Relaxed structures from a DFT study of gaseous Ru(EtCp)2; name: bis(ethylcyclopentadienyl)ruthenium

They can include metastable forms and fragments. An ion may have rearranged or come apart. Learned potentials proposed many of the starting structures.

The neutral form of Ru(EtCp)2 (14 C, 18 H and 1 Ru atoms, singlet), relaxed in ωB97X-D3(BJ):
33
pbc="F F F"
Ru -0.023 0.126 -1.163
C 2.073 -0.414 -1.113
C 1.37 -1.172 -0.118
C 1.644 -1.194 1.363
C 2.292 0.084 1.892
C 0.393 -1.968 -0.805
C 0.493 -1.703 -2.209
C 1.534 -0.74 -2.399
H 2.884 0.288 -0.926
H 0.696 -1.381 1.892
H 2.295 -2.057 1.59
H 3.296 0.233 1.463
H 2.401 0.048 2.987
H 1.685 0.964 1.631
H -0.299 -2.666 -0.334
H -0.113 -2.155 -2.992
H 1.859 -0.326 -3.353
C -2.114 0.635 -0.917
C -1.369 1.165 0.19
C -1.584 0.867 1.65
C -2.215 -0.498 1.917
C -0.416 2.094 -0.348
C -0.573 2.135 -1.771
C -1.624 1.231 -2.122
H -2.92 -0.094 -0.852
H -0.615 0.94 2.169
H -2.223 1.658 2.083
H -1.622 -1.299 1.449
H -3.236 -0.556 1.507
H -2.281 -0.699 2.998
H 0.297 2.677 0.234
H 0.005 2.748 -2.462
H -1.988 1.03 -3.129

The cation of Ru(EtCp)2 (14 C, 18 H and 1 Ru atoms, charge +1, doublet), relaxed in ωB97X-D3(BJ):
33
pbc="F F F"
Ru 0.236 0.06 1.151
C 0.259 -2.164 1.048
C 0.942 -1.687 -0.11
C 0.577 -1.951 -1.544
C -0.89 -2.313 -1.768
C 2.045 -0.894 0.345
C 2.067 -0.92 1.778
C 0.951 -1.703 2.213
H -0.641 -2.778 1.047
H 0.86 -1.075 -2.147
H 1.223 -2.776 -1.893
H -1.156 -3.258 -1.272
H -1.094 -2.439 -2.841
H -1.561 -1.527 -1.385
H 2.766 -0.39 -0.299
H 2.812 -0.447 2.418
H 0.683 -1.928 3.245
C 0.129 2.264 0.845
C -0.945 1.689 0.103
C -1.176 1.797 -1.378
C 0.076 2.105 -2.195
C -1.764 0.968 1.032
C -1.219 1.136 2.349
C -0.038 1.935 2.228
H 0.942 2.858 0.428
H -1.654 0.869 -1.729
H -1.926 2.594 -1.528
H 0.861 1.349 -2.028
H 0.495 3.091 -1.942
H -0.16 2.117 -3.269
H -2.671 0.419 0.779
H -1.641 0.744 3.274
H 0.61 2.256 3.043
